Relaxed structures: P21/m TaSe3(10-2) on I-42d MgGeAs2(110)

2 cells of TaSe3(10-2) on 3 of MgGeAs2(110), with [010] along [1-11]; the film is strained by +4.8% and −3.1% in the plane and +0.4% along its normal. The learned potential PET-MAD placed the film on the substrate, for up to three pairs of terminations. DFT then relaxed up to 6 Å on each side of the interface, with the rest of the substrate held and the rest of the film rigid, and the same atoms of each slab alone.

The interface (66 As, 33 Ge, 33 Mg, 72 Se and 24 Ta atoms), relaxed in r2SCAN+rVV10:
228
Lattice="6.9503 0 0 1.3506 20.0849 0 0 0 56" pbc="T T F"
As 2.468 0.635 7.444
As 0.602 7.33 7.444
As 5.685 14.025 7.444
As 5.219 4.189 7.815
As 3.353 10.884 7.815
As 1.486 17.579 7.815
Mg 2.816 3.087 8.219
Mg 0.949 9.782 8.219
Mg 6.033 16.477 8.219
Ge 5.572 6.536 8.31
Ge 3.706 13.231 8.31
Ge 1.839 19.926 8.31
Mg 3.424 0.009 9.841
As 5.889 0.876 9.821
Mg 1.557 6.704 9.841
As 4.022 7.571 9.821
Mg 6.641 13.399 9.841
As 2.155 14.266 9.821
Ge 6.039 3.312 9.936
Ge 4.172 10.007 9.936
Ge 2.306 16.702 9.936
As 1.388 4.115 10.104
As 6.471 10.809 10.104
As 4.605 17.505 10.104
As 4.881 4.086 11.956
As 3.015 10.781 11.956
As 8.099 17.476 11.956
As 2.451 0.913 12.14
Ge 2.564 3.351 12.083
Mg 5.074 6.686 12.073
As 0.585 7.608 12.14
Ge 0.697 10.046 12.083
Mg 3.208 13.381 12.073
As 5.668 14.303 12.14
Ge 5.781 16.741 12.083
Mg 8.292 20.076 12.073
As 1.503 4.267 14.067
As 6.586 10.962 14.067
As 4.72 17.657 14.067
Ge 3.475 0 14.171
Mg 6.017 3.347 14.171
Ge 1.609 6.695 14.171
Mg 4.151 10.042 14.171
Ge 6.692 13.39 14.171
Mg 2.284 16.737 14.171
As 5.785 0.754 14.274
As 3.919 7.449 14.274
As 2.052 14.144 14.274
As 2.31 0.754 16.168
As 7.394 7.449 16.168
As 5.527 14.144 16.168
Ge 0 0 16.272
Mg 2.542 3.347 16.272
Ge 5.084 6.695 16.272
Mg 0.675 10.042 16.272
Ge 3.217 13.39 16.272
Mg 5.759 16.737 16.272
As 4.978 4.267 16.376
As 3.111 10.962 16.376
As 1.245 17.657 16.376
As 5.911 0.92 18.27
As 4.044 7.614 18.27
As 2.178 14.309 18.27
Mg 3.475 0 18.374
Ge 6.017 3.347 18.374
Mg 1.609 6.695 18.374
Ge 4.151 10.042 18.374
Mg 6.692 13.39 18.374
Ge 2.284 16.737 18.374
As 1.377 4.102 18.478
As 6.461 10.797 18.478
As 4.594 17.492 18.478
As 4.852 4.102 20.372
As 2.986 10.797 20.372
As 8.069 17.492 20.372
Mg 0 0 20.475
Ge 2.542 3.347 20.475
Mg 5.084 6.695 20.475
Ge 0.675 10.042 20.475
Mg 3.217 13.39 20.475
Ge 5.759 16.737 20.475
As 2.436 0.92 20.579
As 0.569 7.614 20.579
As 5.653 14.309 20.579
As 1.503 4.267 22.473
As 6.586 10.962 22.473
As 4.72 17.657 22.473
Ge 3.475 0 22.577
Mg 6.017 3.347 22.577
Ge 1.609 6.695 22.577
Mg 4.151 10.042 22.577
Ge 6.692 13.39 22.577
Mg 2.284 16.737 22.577
As 5.785 0.754 22.681
As 3.919 7.449 22.681
As 2.052 14.144 22.681
As 7.385 7.478 24.541
As 2.316 0.706 24.634
Ge 5.081 6.731 24.638
As 5.539 14.139 24.6
Mg 2.524 3.318 24.692
As 4.953 4.281 24.718
Mg 0.683 10.103 24.725
Ge 3.213 13.403 24.683
Mg 5.737 16.743 24.702
Ge 1.353 19.978 24.659
As 3.135 10.982 24.813
As 1.266 17.569 24.814
As 3.959 7.729 26.513
Ge 6.029 3.219 26.617
As 5.982 0.813 26.689
Mg 1.655 6.679 26.673
As 2.185 14.291 26.714
Ge 4.144 10.17 26.9
Mg 6.665 13.399 26.891
Ge 2.286 16.734 26.878
Mg 4.856 20.064 26.909
As 1.359 4.085 26.978
As 6.504 10.774 26.968
As 4.611 17.486 26.986
Mg 5.334 6.432 28.161
Ge 6.032 16.276 28.505
As 7.387 7.957 28.558
Mg 3.597 13.191 28.624
As 5.034 3.843 28.697
Ge 2.693 3.211 28.813
As 1.2 17.351 28.979
As 3.133 10.643 29.051
Mg 8.082 20.053 29.102
Ge 7.591 10.322 29.224
As 2.284 0.876 29.254
As 5.897 14.159 29.349
Se 0.874 6.302 30.338
Se 4.309 6.485 30.5
Se 2.602 3.91 31.473
Se 6.117 3.944 31.513
Se 2.635 0.73 31.694
Se 6.096 0.737 31.72
Se 4.376 8.512 32.025
Se 0.887 8.539 32.078
Ta 6.138 6.528 32.386
Ta 2.57 6.554 32.377
Ta 0.812 2.427 32.778
Ta 4.442 2.442 32.793
Se 0.994 10.446 33.702
Se 4.471 10.434 33.729
Se 4.35 5.168 33.845
Se 0.888 5.142 33.883
Se 2.626 2.045 34.57
Se 6.094 2.251 34.732
Se 2.63 7.705 34.83
Se 6.115 7.701 34.828
Se 1.388 17.434 35.602
Se 4.863 17.431 35.603
Ta 2.784 10.365 35.702
Ta 6.23 10.362 35.702
Se 1.086 12.342 35.663
Se 4.566 12.37 35.761
Ta 0.87 6.427 36.333
Ta 4.354 6.43 36.326
Se 2.615 4.492 36.836
Se 6.084 4.474 36.815
Se 3.007 14.907 36.756
Se 6.49 14.906 36.755
Se 1.474 19.522 37.059
Se 4.95 19.521 37.062
Se 0.996 9.018 37.188
Se 4.471 9.008 37.203
Ta 3.163 17.572 37.543
Ta 6.639 17.572 37.543
Se 2.871 11.553 38.186
Se 6.347 11.553 38.186
Se 2.549 6.347 38.325
Se 6.025 6.347 38.325
Ta 1.213 13.55 38.255
Ta 4.688 13.55 38.255
Se 0.372 1.562 38.811
Se 3.847 1.562 38.811
Se 1.423 16.327 39.103
Se 4.898 16.327 39.103
Se 3.29 18.942 39.93
Se 6.765 18.942 39.93
Se 2.998 13.631 40.218
Se 6.473 13.631 40.218
Se 0.814 8.842 40.703
Se 4.289 8.842 40.703
Ta 2.154 1.637 40.769
Ta 5.629 1.637 40.769
Se 0.493 3.638 40.839
Se 3.969 3.638 40.839
Ta 1.539 17.715 41.479
Ta 5.014 17.715 41.479
Se 2.384 6.248 41.88
Se 5.859 6.248 41.88
Se 3.224 15.782 42.02
Se 6.7 15.782 42.02
Se 0.787 10.881 42.174
Se 4.262 10.881 42.174
Se 0.356 0.294 42.275
Se 3.832 0.294 42.275
Ta 2.516 8.922 42.652
Ta 5.991 8.922 42.652
Se 2.278 2.896 43.3
Se 5.753 2.896 43.3
Ta 0.605 4.895 43.358
Ta 4.08 4.895 43.358
Se 3.318 17.794 43.446
Se 6.794 17.794 43.446
Se 4.284 12.955 43.846
Se 7.76 12.955 43.846
Se 0.752 7.67 44.206
Se 4.228 7.67 44.206
Se 2.509 10.253 45.036
Se 5.984 10.253 45.036
Se 2.386 4.966 45.311
Se 5.861 4.966 45.311
Ta 2.535 12.963 45.797
Ta 6.011 12.963 45.797
Se 4.284 14.746 46.421
Se 7.759 14.746 46.421
Ta 0.767 9.016 46.589
Ta 4.242 9.016 46.589
Se 2.487 7.072 47.107
Se 5.963 7.072 47.107
Se 0.792 11.674 47.344
Se 4.267 11.674 47.344
Se 2.515 9.13 48.54
Se 5.99 9.13 48.54

The strained slab of P21/m TaSe3(10-2) alone (72 Se and 24 Ta atoms), relaxed in r2SCAN+rVV10:
96
Lattice="6.9503 0 0 1.3506 20.0849 0 0 0 32" pbc="T T F"
Se 0.864 6.041 6.968
Se 4.339 6.041 6.968
Se 2.595 3.571 8.125
Se 6.07 3.571 8.125
Se 0.883 8.184 8.458
Se 4.358 8.184 8.458
Ta 2.612 6.233 8.883
Ta 6.087 6.233 8.883
Se 2.58 0.515 9.003
Se 6.055 0.515 9.003
Ta 0.848 2.285 9.651
Ta 4.323 2.285 9.651
Se 0.98 10.213 10.191
Se 4.455 10.213 10.191
Se 0.866 4.975 10.449
Se 4.341 4.975 10.449
Se 2.627 7.521 11.334
Se 6.102 7.521 11.334
Se 2.58 2.253 11.611
Se 6.055 2.253 11.611
Se 1.403 17.401 12.084
Se 4.878 17.401 12.084
Ta 2.759 10.252 12.17
Ta 6.234 10.252 12.17
Se 1.086 12.247 12.202
Se 4.561 12.247 12.202
Ta 0.861 6.242 12.878
Ta 4.336 6.242 12.878
Se 3.022 14.87 13.229
Se 6.497 14.87 13.229
Se 2.591 4.272 13.313
Se 6.066 4.272 13.313
Se 1.489 19.476 13.537
Se 4.964 19.476 13.537
Se 0.985 8.912 13.666
Se 4.46 8.912 13.666
Ta 3.177 17.534 14.025
Ta 6.652 17.534 14.025
Se 2.883 11.533 14.671
Se 6.359 11.533 14.671
Ta 1.225 13.53 14.74
Ta 4.7 13.53 14.74
Se 2.561 6.327 14.81
Se 6.037 6.327 14.81
Se 0.384 1.542 15.295
Se 3.859 1.542 15.295
Se 1.435 16.307 15.588
Se 4.91 16.307 15.588
Se 3.302 18.922 16.414
Se 6.777 18.922 16.414
Se 3.01 13.611 16.703
Se 6.485 13.611 16.703
Se 0.826 8.822 17.188
Se 4.301 8.822 17.188
Ta 2.166 1.617 17.254
Ta 5.641 1.617 17.254
Se 0.505 3.618 17.323
Se 3.981 3.618 17.323
Ta 1.551 17.695 17.964
Ta 5.026 17.695 17.964
Se 2.396 6.228 18.364
Se 5.871 6.228 18.364
Se 3.236 15.761 18.505
Se 6.712 15.761 18.505
Se 0.798 10.861 18.659
Se 4.274 10.861 18.659
Se 0.368 0.274 18.759
Se 3.844 0.274 18.759
Ta 2.528 8.902 19.137
Ta 6.003 8.902 19.137
Se 2.289 2.876 19.785
Se 5.765 2.876 19.785
Ta 0.617 4.875 19.842
Ta 4.092 4.875 19.842
Se 3.33 17.774 19.93
Se 6.806 17.774 19.93
Se 4.296 12.935 20.331
Se 7.771 12.935 20.331
Se 0.764 7.65 20.69
Se 4.239 7.65 20.69
Se 2.521 10.233 21.521
Se 5.996 10.233 21.521
Se 2.398 4.946 21.795
Se 5.873 4.946 21.795
Ta 2.547 12.943 22.281
Ta 6.022 12.943 22.281
Se 4.296 14.726 22.905
Se 7.771 14.726 22.905
Ta 0.779 8.996 23.073
Ta 4.254 8.996 23.073
Se 2.499 7.051 23.592
Se 5.974 7.051 23.592
Se 0.804 11.654 23.829
Se 4.279 11.654 23.829
Se 2.527 9.11 25.024
Se 6.002 9.11 25.024
